Relaxed surfaces of Ba2Ge2NB (Imm2)

Miller indices refer to the conventional cell with roughly a = 5.0 Å, b = 56.0 Å, c = 4.3 Å. A slab's termination, or an adsorbate's site, needn't be the most stable one. Unless it was free, the lattice is the bulk crystal's, which may come from another functional.

A (010) slab (4 B, 8 Ba, 8 Ge and 4 N atoms), relaxed in r2SCAN+rVV10 with the first 11 atoms held:
24
Lattice="4.3175 0 0 0 5.0028 0 0 0 40.2321" pbc="T T F"
Ge 2.58 2.501 11.904
Ge 0.419 2.501 13.448
Ba 2.577 0 14.34
Ba 0.422 2.501 17.03
Ge 2.581 0 17.918
Ge 0.422 0 19.451
Ba 2.581 2.501 20.333
Ba 0.422 0 23.023
Ge 2.581 2.501 23.905
Ge 0.422 2.501 25.437
Ba 2.581 0 26.326
N 3.465 2.501 7.826
B 2.026 0 7.888
N 3.468 0 7.894
N 1.305 1.25 7.892
B 4.183 1.256 7.86
B 2.029 2.501 7.899
B 4.183 3.747 7.86
N 1.305 3.753 7.892
Ba 0.427 0 11.041
Ba 0.435 2.501 29.02
Ge 2.595 0 29.915
Ge 0.437 0 31.44
Ba 2.595 2.501 32.331

A (121) slab (16 B, 32 Ba, 32 Ge and 16 N atoms), relaxed in r2SCAN+rVV10 with the first 35 atoms held:
96
Lattice="6.6083 0 0 -0.4833 27.7488 0 0 0 28.8069" pbc="T T F"
Ba 0.684 2.293 12.493
B 1.522 26.893 12.522
Ge 3.996 3.169 12.588
Ge 5.405 16.8 12.56
Ba 2.101 17.682 12.665
N 2.929 26.862 12.788
Ba 5.408 20.353 12.979
Ge 2.103 21.239 13.085
B 5.762 26.797 13.33
Ge 0.691 10.663 13.478
Ba 3.995 11.538 13.582
N 0.572 26.766 13.596
Ba 0.691 14.21 13.899
Ge 3.995 15.086 14.002
B 3.4 26.702 14.131
Ge 2.586 4.51 14.392
N 4.819 26.669 14.415
Ba 5.891 5.396 14.496
Ba 2.585 8.066 14.815
Ge 5.889 8.948 14.92
Ge 0.692 22.58 14.891
Ba 3.988 23.453 15.003
B 1.047 26.605 14.954
N 2.468 26.573 15.222
Ba 4.472 1.908 15.739
Ge 1.175 2.784 15.834
Ge 2.585 16.415 15.806
B 5.309 26.508 15.768
Ba 5.889 17.297 15.91
N 0.108 26.477 16.034
Ba 2.587 19.968 16.225
Ge 5.891 20.854 16.33
B 2.941 26.412 16.576
Ge 4.478 10.278 16.724
N 4.359 26.381 16.842
Ba 5.018 5.986 7.93
Ba 3.162 24.027 7.919
Ge 1.739 5.155 8.216
Ba 1.686 8.768 8.232
Ge -0.145 23.156 8.524
Ge 4.941 9.455 8.686
B 0.133 25.269 9.033
N 1.491 25.633 9.089
Ba 5.024 17.976 9.252
B 4.347 26.214 9.301
Ba 3.619 2.277 9.379
Ge 0.333 3.54 9.456
Ge 1.632 17.18 9.513
Ba 1.715 20.643 9.648
N 5.749 26.152 9.696
Ge 4.987 21.697 9.925
B 1.99 26.475 10.087
Ge 3.553 10.925 10.229
Ba 0.222 11.882 10.175
N 3.416 26.82 10.307
Ba 3.528 14.564 10.541
Ge 0.209 15.483 10.77
B -0.377 26.768 10.891
Ge 5.43 4.828 11.142
N 1.043 26.909 11.172
Ba 2.207 5.841 11.324
Ba 5.455 8.321 11.643
Ge 2.102 9.348 11.681
Ge 3.568 22.937 11.653
B 3.865 26.925 11.672
Ba 0.37 23.907 11.77
N 5.288 26.984 11.985
Ba 1.127 11.247 16.796
Ba 4.453 13.702 17.031
Ge 1.194 14.683 17.201
B 0.589 26.183 17.377
Ge 6.32 4.117 17.56
N 2.018 26.196 17.642
Ba 2.986 5.014 17.923
Ge 3.049 8.62 18.121
B 4.847 25.846 18.118
Ba 6.343 7.673 18.159
Ge 4.448 21.831 18.346
N -0.35 25.929 18.421
Ba 1.41 1.146 18.869
Ge 4.976 2.511 18.87
N 3.919 25.046 18.859
B 2.496 25.403 18.854
Ge -0.229 15.835 19.003
Ba 1.208 22.488 19.025
Ba 3.101 16.689 19.282
Ge 3.29 19.882 19.355
B 4.69 23.884 19.358
B 0.172 25.045 19.564
Ge 1.671 9.982 19.722
Ba -0.232 19.176 19.76
N 1.572 24.955 19.786
N 5.9 24.009 19.98
Ba 4.951 10.661 20.211
Ge 5.051 14.04 20.174
Ba 1.678 13.344 20.506

A (181) slab (16 B, 32 Ba, 32 Ge and 16 N atoms), relaxed in r2SCAN+rVV10 with the first 35 atoms held:
96
Lattice="6.6083 0 0 1.3708 30.5 0 0 0 28.8029" pbc="T T F"
Ba 4.962 5.491 12.329
Ba 3.551 1.806 12.39
B 1.047 22.133 12.534
Ge 0.247 2.609 12.771
N 2.468 22.017 12.778
Ge 6.372 10.803 13.041
B 5.309 21.782 13.274
Ba 3.068 11.606 13.422
Ba 1.658 7.922 13.483
N 6.716 21.667 13.517
Ge 2.103 27.67 13.806
Ge 4.962 8.718 13.861
B 2.941 21.433 14.009
Ge 4.479 16.938 14.142
Ba 5.408 28.477 14.188
N 4.359 21.318 14.252
Ba 3.988 24.775 14.252
Ba 1.168 17.73 14.527
Ba 6.374 14.037 14.572
Ge 7.3 25.574 14.622
B 7.187 21.087 14.738
Ge 5.445 3.293 14.904
Ge 3.07 14.843 14.955
N 1.998 20.964 14.997
Ba 0.731 0.405 15.343
Ba 2.141 4.09 15.282
B 4.834 20.732 15.487
Ge 4.035 1.208 15.724
N 6.256 20.616 15.731
Ge 3.551 9.402 15.994
B 2.488 20.38 16.227
Ba 5.445 6.52 16.436
Ba 6.856 10.205 16.375
N 3.895 20.265 16.47
Ge 2.141 7.317 16.814
Ba 3.054 0.789 8.063
Ge 7.741 30.457 8.158
Ba 2.91 27.389 8.373
Ge 6.29 28.527 8.712
Ge 4.42 6.046 9.2
Ba 1.205 6.885 9.194
Ba 6.352 3.227 9.308
Ge 3.054 4.005 9.81
Ge 2.56 12.102 10.276
Ba 5.958 12.96 10.278
Ba 4.468 9.288 10.417
B 1.547 23.973 10.842
N 5.265 24.5 10.782
Ge 4.837 29.16 10.769
Ge 1.16 10.101 10.93
B 3.972 24.926 11.019
Ge 7.342 18.089 11.332
B 5.787 23.318 11.33
N 2.932 23.911 11.281
Ba 6.783 26.436 11.269
Ba 1.601 29.945 11.334
N 7.217 22.982 11.434
Ba 2.65 15.346 11.511
Ba 4.154 19.13 11.6
Ge 3.457 27.067 11.586
Ge 1.645 4.676 11.9
B 3.418 22.763 11.974
Ge 5.95 16.167 12.062
N 4.832 22.458 12.108
Ge 5.87 26.37 16.718
B 6.708 20.034 16.981
Ge 1.715 15.482 17.092
N 1.53 19.957 17.216
Ba 7.629 23.474 17.215
Ba 3.576 12.552 17.334
Ba 2.56 27.172 17.273
Ge 4.463 24.432 17.446
Ba 5.041 16.392 17.628
B 4.354 19.674 17.716
Ge 2.642 1.908 17.833
Ge 6.965 13.369 17.86
N 5.774 19.548 17.946
Ba 5.942 2.713 18.348
B 2.019 19.343 18.436
Ba 5.835 29.551 18.498
Ge 2.621 30.404 18.485
N 3.422 19.145 18.675
Ge 0.754 7.972 18.931
B 6.189 18.886 19.208
Ba 4.053 8.744 19.437
N 1.037 18.93 19.431
Ba 2.597 5.107 19.566
Ge 5.995 5.936 19.552
Ge 5.473 13.948 19.878
B 3.954 18.343 19.883
N 5.331 18.169 20.021
B 1.805 18.232 20.323
Ge 4.083 11.978 20.478
Ba 2.287 14.955 20.483
Ba 0.726 11.17 20.59
N 2.914 17.699 20.742

A (161) slab (16 B, 32 Ba, 32 Ge and 16 N atoms), relaxed in r2SCAN+rVV10 with the first 41 atoms held:
96
Lattice="6.6083 0 0 -1.45 29.2484 0 0 0 27.6652" pbc="T T F"
Ge 5.366 12.967 11.454
Ba 2.538 3.929 11.715
Ba 2.062 13.798 11.75
B 1.491 0.579 11.811
Ge 3.472 19.155 11.921
Ge 5.85 4.762 12.003
N 2.909 0.489 12.064
Ba 0.651 10.138 12.182
Ba 0.168 19.992 12.219
Ge 1.579 25.369 12.397
Ge 3.955 10.975 12.48
B 5.737 0.309 12.572
Ba 5.366 16.332 12.652
Ba 4.876 26.196 12.7
N 0.548 0.213 12.841
Ge 2.062 17.163 12.947
Ba 3.474 22.527 13.118
B 3.384 0.031 13.352
Ge 0.17 23.367 13.418
N 3.356 29.189 13.606
Ge 4.441 5.669 14.059
B -0.411 29.005 14.124
Ba 1.137 6.509 14.357
N 0.995 28.915 14.377
Ge 2.545 11.871 14.533
Ba 6.326 2.833 14.795
Ba 5.849 12.702 14.829
B 3.829 28.732 14.891
Ge 0.651 18.059 15.001
Ge 3.029 3.666 15.082
N -1.362 28.642 15.144
Ba 4.439 9.042 15.261
Ba 3.956 18.896 15.298
Ge 5.366 24.273 15.477
Ge 1.135 9.879 15.559
Ba 2.545 15.236 15.731
B 1.466 28.461 15.651
Ba 2.055 25.1 15.78
N 2.885 28.365 15.921
Ge -0.759 16.067 16.027
Ba 0.654 21.431 16.198
N 1.536 1.571 8.081
Ba 0.145 8.723 8.111
B 0.253 1.661 8.266
Ge 3.376 7.965 8.317
Ba 5.187 5.024 8.515
Ba 4.906 14.885 8.493
Ge 1.505 14.058 8.59
B 4.346 2.191 8.921
Ba 3.054 21.02 8.948
N 5.711 1.572 8.996
Ba 3.442 11.276 8.987
Ge -0.347 20.165 9.035
Ge 2.024 6.036 9.128
B 2.001 1.359 9.415
Ge 0.138 12.096 9.416
Ba 1.565 17.389 9.462
Ge 4.451 26.218 9.479
Ba 1.247 27.228 9.573
N 3.405 1.405 9.778
Ge 4.865 18.242 9.893
Ba -0.254 23.498 9.944
B 6.214 1.066 10.275
Ge 3.041 24.387 10.402
N 1.04 0.986 10.509
B 3.861 0.87 11.029
Ge 0.553 6.821 11.048
N 5.27 0.774 11.313
Ba 3.958 7.707 11.477
B -0.886 28.145 16.449
Ge 4.028 22.363 16.558
N 0.548 28.053 16.681
Ge 1.567 4.637 17.079
B 3.38 27.671 17.13
N 4.777 27.655 17.396
Ba 4.853 5.507 17.556
Ge -0.263 10.799 17.59
Ba 3.285 1.687 17.824
N 2.426 26.901 17.907
B 0.978 27.201 17.856
Ge 0.167 2.8 17.986
Ba 3.037 11.669 18.016
Ge 4.483 16.994 18.058
Ge 4.939 8.876 18.441
Ba 1.547 8.024 18.525
Ba 1.195 17.88 18.484
Ge 2.736 23.275 18.542
B -1.329 26.814 18.53
B 3.088 25.837 18.714
N 0.07 26.652 18.74
Ge 3.068 15.064 18.91
Ba -0.311 14.216 18.996
N 4.337 25.966 19.211
Ge 1.336 21.274 19.316
Ba -0.437 24.175 19.422
Ba 4.493 20.412 19.45

A (181) slab (16 B, 32 Ba, 32 Ge and 16 N atoms), relaxed in r2SCAN+rVV10 with the first 38 atoms held:
96
Lattice="6.6083 0 0 1.3708 30.5 0 0 0 27.3487" pbc="T T F"
Ge 5.891 26.269 11.618
Ge 2.141 7.317 11.673
B 6.729 20.032 11.821
Ge 1.658 15.537 11.954
Ba 2.587 27.075 12
N 1.538 19.917 12.064
Ba 1.168 23.374 12.064
Ba 4.955 16.329 12.339
Ba 3.554 12.636 12.384
Ge 4.479 24.173 12.434
B 4.366 19.686 12.55
Ge 2.624 1.892 12.716
Ge 6.857 13.442 12.767
N 5.785 19.563 12.809
Ba 5.928 2.689 13.094
Ba 5.889 29.504 13.155
B 2.013 19.331 13.299
N 3.435 19.215 13.543
Ge 2.585 30.307 13.536
Ge 0.73 8.001 13.806
B 6.276 18.979 14.039
Ba 2.624 5.119 14.248
Ba 4.035 8.804 14.187
N 1.074 18.864 14.282
Ge 5.928 5.916 14.626
Ge 3.07 24.868 14.571
B 3.908 18.63 14.774
Ge 5.446 14.135 14.907
N 5.326 18.516 15.017
Ba 4.955 21.973 15.017
Ba 6.374 25.674 14.953
Ba 0.733 11.235 15.337
Ba 2.134 14.928 15.292
Ge 1.658 22.772 15.387
B 1.545 18.285 15.503
Ge 6.412 0.491 15.669
Ge 4.036 12.04 15.72
N 2.965 18.162 15.762
Ba 3.16 11.661 8.142
Ge 6.398 10.792 8.207
N 6.774 21.293 8.178
Ba 1.604 8.046 8.309
B 5.491 21.379 8.369
Ge 4.962 8.811 8.816
Ba 3.851 24.704 8.912
Ge 2.022 27.658 8.923
Ba 5.412 28.454 8.881
Ge 4.521 16.724 9.143
N 4.342 21.248 9.095
B 2.975 21.864 9.058
Ba 6.453 13.991 9.337
Ba 1.325 17.698 9.327
B 7.238 21.005 9.498
Ge 7.27 25.65 9.562
Ge 3.134 14.792 9.875
N 2.035 21.022 9.861
Ge 5.427 3.199 9.962
Ba 2.195 3.974 10.02
Ba 0.722 0.389 10.094
B 4.844 20.648 10.333
Ge 4.035 1.18 10.608
N 6.278 20.556 10.562
Ge 3.496 9.436 10.864
B 2.491 20.389 11.068
Ba 5.416 6.462 11.175
N 3.9 20.272 11.344
Ba 6.846 10.267 11.389
Ba 3.084 28.042 15.941
Ba 3.139 1.359 16.17
B 5.8 17.894 16.268
N 7.235 17.777 16.487
Ge 6.43 28.874 16.477
Ge 4.533 6.661 16.733
B 3.46 17.352 16.895
Ba 1.253 7.496 17.244
N 4.856 17.311 17.161
Ba 6.356 3.873 17.341
Ge 3.109 4.663 17.398
Ge 6.793 23.506 17.467
N 2.504 16.509 17.59
B 1.054 16.809 17.569
Ge 2.818 12.792 17.834
Ba 1.918 20.499 17.906
Ba 3.466 24.283 18.023
B 5.358 16.36 18.207
Ge 5.417 21.565 18.179
B 3.169 15.377 18.286
Ge 1.402 10.745 18.42
N 6.756 16.171 18.392
Ba 4.557 9.876 18.481
Ge 4.958 29.493 18.521
Ba 6.227 13.624 18.749
N 4.413 15.45 18.8
Ba 1.712 30.258 19.028
Ge 3.523 27.504 19.119
Ba 6.763 26.645 19.189

A (110) slab (12 B, 24 Ba, 24 Ge and 12 N atoms), relaxed in r2SCAN+rVV10 with the first 27 atoms held:
72
Lattice="4.3175 0 0 2.1587 27.669 0 0 0 30.4647" pbc="T T F"
Ba 0.432 3.563 12.6
B 2.035 0.452 12.882
N 3.479 0.452 12.882
Ba 2.591 25.01 13.165
Ba 4.736 21.707 13.465
Ge 4.739 18.144 13.788
Ge 2.581 16.618 13.927
N 1.312 0.565 14.126
B 4.189 0.566 14.138
Ba 2.581 13.06 14.25
Ba 4.739 9.771 14.548
Ge 4.737 6.204 14.872
Ge 2.58 4.666 15.012
B 2.036 0.678 15.374
N 3.473 0.678 15.374
Ge 4.739 24.359 15.736
Ge 2.578 22.822 15.875
Ba 2.581 19.255 16.199
Ba 4.739 15.966 16.498
N 1.312 0.792 16.621
B 4.189 0.791 16.609
Ge 4.74 12.408 16.82
Ge 2.581 10.882 16.959
Ba 2.577 7.319 17.282
Ba 0.432 4.015 17.582
B 2.035 0.905 17.865
N 3.479 0.905 17.865
Ba 2.314 24.483 7.864
N 5.671 26.807 8.105
B 4.326 26.612 8.25
Ba 4.634 20.996 8.491
Ge 4.744 17.605 9.018
Ba 2.582 12.805 9.174
Ge 2.583 16.219 9.159
N 3.499 27.322 9.238
B 6.374 27.352 9.188
Ba 4.74 9.213 9.498
Ge 2.586 4.637 10.256
Ge 4.743 6.015 10.302
B 2.057 0.063 10.395
N 3.495 0.108 10.411
Ge 4.664 23.753 10.642
Ge 2.51 22.234 10.796
Ba 2.577 18.851 11.298
N 1.324 0.328 11.65
B 4.197 0.312 11.614
Ba 4.741 15.441 11.622
Ge 4.74 12.004 11.663
Ge 2.581 10.489 11.796
Ba 2.582 7.13 12.53
Ba 4.739 21.903 18.218
Ba 2.584 25.531 18.231
Ge 4.739 18.519 18.953
N 1.318 1.056 19.087
B 4.189 1.078 19.146
Ge 2.581 16.997 19.083
Ba 2.582 13.539 19.166
Ba 4.741 10.142 19.444
Ge 2.629 5.284 19.938
Ge 4.775 6.772 19.93
N 3.476 1.343 20.335
B 2.031 1.34 20.368
Ge 2.582 22.99 20.455
Ge 4.741 24.366 20.525
Ba 2.581 19.784 21.25
N 1.303 1.7 21.499
B 4.25 1.904 21.483
Ge 4.741 12.713 21.634
Ba 4.74 16.179 21.566
Ge 2.582 11.311 21.751
Ba 2.624 7.842 22.268
Ba 2.039 3.648 22.756

A (110) slab (20 B, 40 Ba, 40 Ge and 20 N atoms), relaxed in r2SCAN+rVV10 with the first 27 atoms held:
120
Lattice="4.3175 0 0 2.1587 27.669 0 0 0 40.4294" pbc="T T F"
Ba 0.432 4.015 17.582
B 2.035 0.905 17.865
N 3.479 0.905 17.865
Ba 2.591 25.463 18.147
Ba 4.736 22.16 18.447
Ge 4.739 18.596 18.77
Ge 2.581 17.07 18.909
N 1.312 1.017 19.108
B 4.189 1.019 19.121
Ba 2.581 13.512 19.232
Ba 4.739 10.223 19.531
Ge 4.737 6.656 19.854
Ge 2.58 5.119 19.994
B 2.036 1.131 20.356
N 3.473 1.131 20.356
Ge 4.739 24.812 20.718
Ge 2.578 23.274 20.858
Ba 2.581 19.707 21.181
Ba 4.739 16.418 21.48
N 1.312 1.244 21.604
B 4.189 1.243 21.591
Ge 4.74 12.86 21.803
Ge 2.581 11.334 21.941
Ba 2.577 7.771 22.265
Ba 0.432 4.468 22.565
B 2.035 1.357 22.847
N 3.479 1.357 22.847
Ba 2.307 24.35 7.808
N 5.682 26.656 8.165
B 4.334 26.455 8.303
Ba 4.571 20.845 8.44
Ba 2.581 12.793 9.09
Ge 4.739 17.533 9.082
Ge 2.577 16.153 9.227
B 6.39 27.219 9.231
N 3.515 27.198 9.282
Ba 4.74 9.163 9.437
Ge 2.586 4.62 10.324
N 3.511 0.012 10.446
Ge 4.745 6.005 10.356
B 4.23 27.649 10.42
Ge 4.601 23.606 10.544
Ge 2.445 22.097 10.756
Ba 2.564 18.765 11.372
B 4.214 0.299 11.63
Ge 4.74 11.974 11.56
N 1.341 0.305 11.664
Ge 2.581 10.46 11.692
Ba 4.735 15.404 11.69
Ba 0.43 3.541 12.615
Ba 2.583 7.118 12.58
B 2.054 0.488 12.885
N 3.498 0.502 12.894
Ba 2.487 24.936 12.887
Ba 4.666 21.645 13.444
Ge 4.733 18.082 13.897
N 1.326 0.636 14.133
B 4.204 0.613 14.139
Ge 2.575 16.57 14.053
Ba 2.58 13.018 14.154
Ba 4.739 9.829 14.427
Ge 4.739 6.211 14.977
Ge 2.581 4.686 15.065
B 2.047 0.722 15.373
N 3.482 0.715 15.379
Ge 4.695 24.386 15.634
Ge 2.534 22.845 15.813
Ba 2.574 19.267 16.232
N 1.316 0.809 16.625
B 4.194 0.806 16.609
Ba 4.736 15.907 16.56
Ge 4.739 12.393 16.753
Ge 2.581 10.864 16.888
Ba 2.579 7.356 17.307
Ba 2.586 25.935 23.109
Ba 4.736 22.595 23.415
Ge 4.74 19.082 23.821
Ge 2.581 17.554 23.958
N 1.31 1.453 24.084
B 4.188 1.457 24.107
Ba 2.584 14.044 24.142
Ba 4.745 10.692 24.489
Ge 4.759 7.074 24.864
Ge 2.601 5.541 25.054
B 2.035 1.542 25.34
N 3.47 1.548 25.333
Ge 2.576 23.755 25.737
Ge 4.736 25.281 25.653
Ba 2.581 20.106 26.291
N 1.308 1.638 26.575
B 4.185 1.658 26.579
Ba 4.741 16.919 26.558
Ge 4.746 13.414 26.665
Ge 2.588 11.902 26.81
Ba 2.622 8.325 27.195
B 2.031 1.799 27.827
N 3.475 1.77 27.821
Ba 0.467 4.966 27.863
Ba 4.738 22.818 28.117
Ba 2.585 26.431 28.144
N 1.313 2.009 29.036
Ge 4.741 19.465 29.027
B 4.183 2.009 29.095
Ba 2.589 14.515 29.076
Ge 2.582 17.947 29.154
Ba 4.751 11.188 29.327
Ge 4.807 7.893 29.837
Ge 2.66 6.41 29.974
B 2.028 2.35 30.302
N 3.474 2.358 30.264
Ge 2.582 23.902 30.35
Ge 4.742 25.28 30.41
Ba 2.582 20.756 31.279
N 1.299 2.763 31.411
B 4.242 2.967 31.402
Ge 4.749 13.719 31.558
Ba 4.741 17.12 31.625
Ge 2.591 12.322 31.663
Ba 2.656 8.925 32.238
Ba 2.028 4.686 32.713

A (121) slab (16 B, 32 Ba, 32 Ge and 16 N atoms), relaxed in r2SCAN+rVV10 with the first 42 atoms held:
96
Lattice="6.6083 0 0 -0.4833 27.7488 0 0 0 30.7058" pbc="T T F"
Ge 0.208 15.471 12.656
B -0.388 27.087 12.784
Ge 5.407 4.895 13.045
Ba 2.104 5.781 13.149
N 1.031 27.054 13.068
Ba 5.406 8.451 13.468
Ge 3.512 22.965 13.544
Ge 2.101 9.333 13.573
B 3.867 26.99 13.607
Ba 0.201 23.838 13.656
N 5.289 26.958 13.875
Ba 0.684 2.293 14.392
B 1.522 26.893 14.421
Ge 3.996 3.169 14.487
Ge 5.405 16.8 14.459
Ba 2.101 17.682 14.563
N 2.929 26.862 14.687
Ba 5.408 20.353 14.878
Ge 2.103 21.239 14.983
B 5.762 26.797 15.229
Ge 0.691 10.663 15.377
Ba 3.995 11.538 15.48
N 0.572 26.766 15.495
Ba 0.691 14.21 15.797
Ge 3.995 15.086 15.901
B 3.4 26.702 16.03
Ge 2.586 4.51 16.291
N 4.819 26.669 16.314
Ba 5.891 5.396 16.395
Ba 2.585 8.066 16.714
Ge 5.889 8.948 16.819
Ge 0.692 22.58 16.79
Ba 3.988 23.453 16.902
B 1.047 26.605 16.853
N 2.468 26.573 17.121
Ba 4.472 1.908 17.638
Ge 1.175 2.784 17.733
Ge 2.585 16.415 17.705
B 5.309 26.508 17.667
Ba 5.889 17.297 17.809
N 0.108 26.477 17.933
Ba 2.587 19.968 18.124
Ge 2.808 3.463 8.524
Ba 0.425 0.833 9.353
Ba 4.987 5.843 9.634
Ge 1.664 4.982 9.942
Ba 1.696 8.8 10.104
Ba 3.247 24.529 10.173
Ge -0.028 23.713 10.386
Ge 4.932 9.516 10.489
N 1.471 26.412 10.703
B 0.153 25.824 10.831
B 4.386 27.133 11.092
Ba 5.011 18.093 11.202
Ba 3.657 2.249 11.384
Ge 0.181 3.487 11.374
Ge 1.608 17.247 11.42
Ba 1.659 20.893 11.409
N 5.749 26.767 11.456
Ge 4.99 21.873 11.679
B 1.973 26.909 11.917
Ge 3.518 10.955 12.08
Ba 0.212 11.912 12.057
N 3.414 27.124 12.225
Ba 3.514 14.593 12.402
Ge 5.906 20.834 17.936
B 2.932 26.283 18.476
Ge 4.467 10.207 18.624
Ba 1.121 11.216 18.691
N 4.361 26.286 18.726
Ba 4.41 13.691 18.93
Ge 1.191 14.694 19.139
B 0.586 25.983 19.225
Ge 6.365 4.179 19.309
N 2.004 25.906 19.477
Ba 2.985 4.893 19.777
Ba 6.359 7.605 20.043
Ge 3.04 8.555 20.037
B 4.857 25.643 19.965
N -0.345 25.478 20.174
Ge 3.342 22.11 20.259
B 2.457 25.122 20.644
N 3.909 24.97 20.796
Ge 6.299 15.874 20.883
Ba 3.024 16.93 21.205
Ba -0.298 20.957 21.188
B 4.507 23.669 21.17
B 0.152 24.499 21.204
N 1.55 24.471 21.507
Ge 1.674 9.962 21.618
Ge 2.917 20.226 21.673
N 5.805 23.518 21.674
Ba 4.942 10.643 22.066
Ge 4.984 14.115 22.058
Ba 1.643 13.355 22.369
Ba 2.669 23.123 23.29

A (141) slab (16 B, 32 Ba, 32 Ge and 16 N atoms), relaxed in r2SCAN+rVV10 with the first 48 atoms held:
96
Lattice="6.6083 0 0 2.3375 28.3205 0 0 0 31.4872" pbc="T T F"
Ge 1.618 16.613 12.81
Ba 3.022 23.697 12.819
Ge 3.512 10.411 13.018
Ba 4.922 17.477 13.015
B 6.688 26.833 13.131
Ge 5.407 4.194 13.221
Ba 6.816 11.269 13.222
Ba 2.104 5.062 13.426
N 8.11 26.771 13.394
Ba 8.229 20.095 13.633
Ba 3.512 13.886 13.843
Ge 4.924 20.962 13.84
B 4.343 26.644 13.929
Ba 5.406 7.678 14.049
Ge 6.816 14.744 14.046
N 5.749 26.582 14.19
Ba 0.684 1.455 14.261
Ge 2.101 8.542 14.254
Ge 3.996 2.314 14.456
B 8.583 26.456 14.72
N 3.392 26.394 14.981
B 6.22 26.27 15.505
Ge 3.512 22.087 15.787
N 7.64 26.204 15.784
Ge 5.405 15.858 15.99
Ba 6.809 22.942 15.999
Ge 7.299 9.656 16.198
Ba 2.101 16.723 16.195
B 3.867 26.078 16.311
Ge 2.586 3.439 16.401
Ba 3.995 10.514 16.402
Ba 5.891 4.307 16.606
N 5.289 26.016 16.574
Ba 5.408 19.34 16.813
Ba 7.299 13.132 17.023
Ge 2.103 20.208 17.02
B 8.13 25.889 17.109
Ba 2.585 6.923 17.23
Ge 3.995 13.99 17.227
Ba 4.472 0.7 17.441
Ge 5.889 7.788 17.435
N 2.929 25.827 17.37
Ge 1.175 1.559 17.636
B 5.762 25.701 17.901
N 7.18 25.639 18.162
B 3.4 25.515 18.686
Ge 7.3 21.333 18.968
N 4.819 25.449 18.964
Ba 6.353 2.547 8.154
Ge 2.835 4.039 8.213
Ge 1.611 5.033 10.047
Ba 4.953 5.966 10.112
Ba 1.679 8.597 10.726
N 1.962 0.443 10.908
B 0.67 0.907 11.049
Ba 3.497 2.428 11.064
B 7.197 28.266 11.065
Ge 6.778 3.159 11.237
Ge 4.903 9.216 11.269
N 8.576 28.301 11.532
B 4.824 27.728 11.701
N 6.254 27.432 11.871
B 2.453 27.33 12.455
N 3.867 27.062 12.648
Ge 6.296 22.728 12.796
Ge 2.591 15.042 19.184
Ba 4.04 22.288 19.309
Ge 6.356 2.749 19.362
Ge 4.474 8.827 19.379
Ba 5.872 15.928 19.427
B 7.675 25.312 19.483
Ba 1.132 9.824 19.56
N 2.471 25.177 19.745
Ba 2.58 18.449 19.805
Ba 2.979 3.399 19.926
Ba 4.449 12.249 20.103
Ge 5.976 19.381 20.154
B 5.234 25.048 20.329
Ge 1.181 13.21 20.412
Ba 6.364 6.079 20.491
N 6.691 25.126 20.541
Ge 3.047 7.025 20.592
B 3.001 24.652 21.095
N 4.377 24.509 21.272
B 7.46 24.629 21.556
Ge 4.477 20.324 22.015
N 8.57 24.189 22.069
Ge 1.687 8.247 22.322
Ge 6.366 14.225 22.33
Ba 7.914 21.458 22.399
Ba 3.076 15.089 22.679
Ba 4.956 8.885 22.858
Ge 3.092 18.498 22.992
Ge 5.02 12.315 23.271
Ba 6.348 17.76 23.277
Ba 1.666 11.53 23.482

A (161) slab (16 B, 32 Ba, 32 Ge and 16 N atoms), relaxed in r2SCAN+rVV10 with the first 38 atoms held:
96
Lattice="6.6083 0 0 -1.45 29.2484 0 0 0 27.8841" pbc="T T F"
Ge 2.586 2.381 11.686
B 4.343 25.717 11.752
Ba 5.891 3.222 11.985
N -0.859 25.627 12.004
Ge 0.691 8.584 12.161
Ba 3.022 28.794 12.422
Ba 3.995 9.414 12.456
B 1.974 25.444 12.518
Ge 5.405 14.771 12.628
Ge 1.175 0.378 12.71
N 3.392 25.354 12.771
Ba 2.585 5.755 12.889
Ba 2.101 15.609 12.926
Ge 3.512 20.986 13.104
Ge 5.889 6.592 13.187
B -0.388 25.174 13.279
Ba 0.691 11.949 13.358
Ba 0.201 21.813 13.407
N 1.031 25.078 13.548
Ge 3.995 12.78 13.654
Ba 5.408 18.143 13.825
Ge 2.103 18.983 14.125
B 3.867 24.896 14.059
N 5.289 24.806 14.313
Ge 6.374 1.285 14.766
B 1.522 24.621 14.831
Ba 3.07 2.126 15.064
N 2.929 24.531 15.084
Ge 4.478 7.488 15.24
Ba 1.174 8.319 15.536
Ba 0.201 27.698 15.502
B -0.846 24.349 15.598
Ge 2.585 13.676 15.708
Ge 3.512 28.531 15.789
N 0.572 24.259 15.85
Ba 6.372 4.659 15.968
Ba -0.719 14.513 16.005
Ge 0.692 19.89 16.184
Ba 0.546 1.049 8.375
Ge 1.015 21.676 8.42
Ba 2.094 4.517 8.777
Ge 5.217 3.692 8.918
Ba 0.235 10.501 9.192
N 4.295 28.39 9.151
Ge 3.446 9.68 9.296
B 2.98 28.816 9.325
Ge 3.802 1.657 9.508
B 0.557 28.031 9.473
Ba 4.974 16.622 9.602
Ba 5.364 6.898 9.701
Ge 1.575 15.77 9.746
N 1.971 27.814 9.733
B 4.811 27.255 9.792
N -0.368 26.981 9.947
Ge 2.067 7.726 10.135
Ba 3.496 13.003 10.175
Ge -0.459 21.804 10.156
Ba 3.217 23.056 10.29
B 2.448 26.652 10.412
Ge 0.18 13.854 10.599
Ba 1.677 19.109 10.608
N 3.866 26.365 10.557
B 0.078 26.156 11.018
Ge 4.884 19.899 11.178
N 1.503 25.926 11.254
Ge 3.072 5.53 16.316
Ba 4.469 10.791 16.334
B 3.393 24.08 16.378
Ba 4.047 20.755 16.646
N 4.814 24.002 16.632
Ge 1.164 11.698 16.759
Ba 2.632 17.007 16.782
Ge -0.558 17.783 17.2
B 1.054 23.882 17.157
N 2.465 23.73 17.425
Ge 3.508 0.237 17.779
B 5.236 23.534 17.98
N 0.075 23.552 18.181
Ba 0.195 1.106 18.264
Ge 1.644 6.427 18.325
Ba 3.822 26.54 18.583
Ba 4.947 7.273 18.736
B 2.984 23.106 18.738
Ge 0.676 27.616 18.687
Ge -0.27 12.597 18.769
N 4.361 23.076 18.951
Ba 3.03 13.341 19.078
Ba 3.479 3.633 19.226
Ge 0.256 4.484 19.157
Ge 4.509 18.451 19.175
B 0.835 23.004 19.174
Ba 1.26 19.757 19.497
Ge 4.913 10.644 19.561
N 1.953 22.538 19.65
Ba 1.559 9.784 19.678
Ba -0.352 15.924 19.994
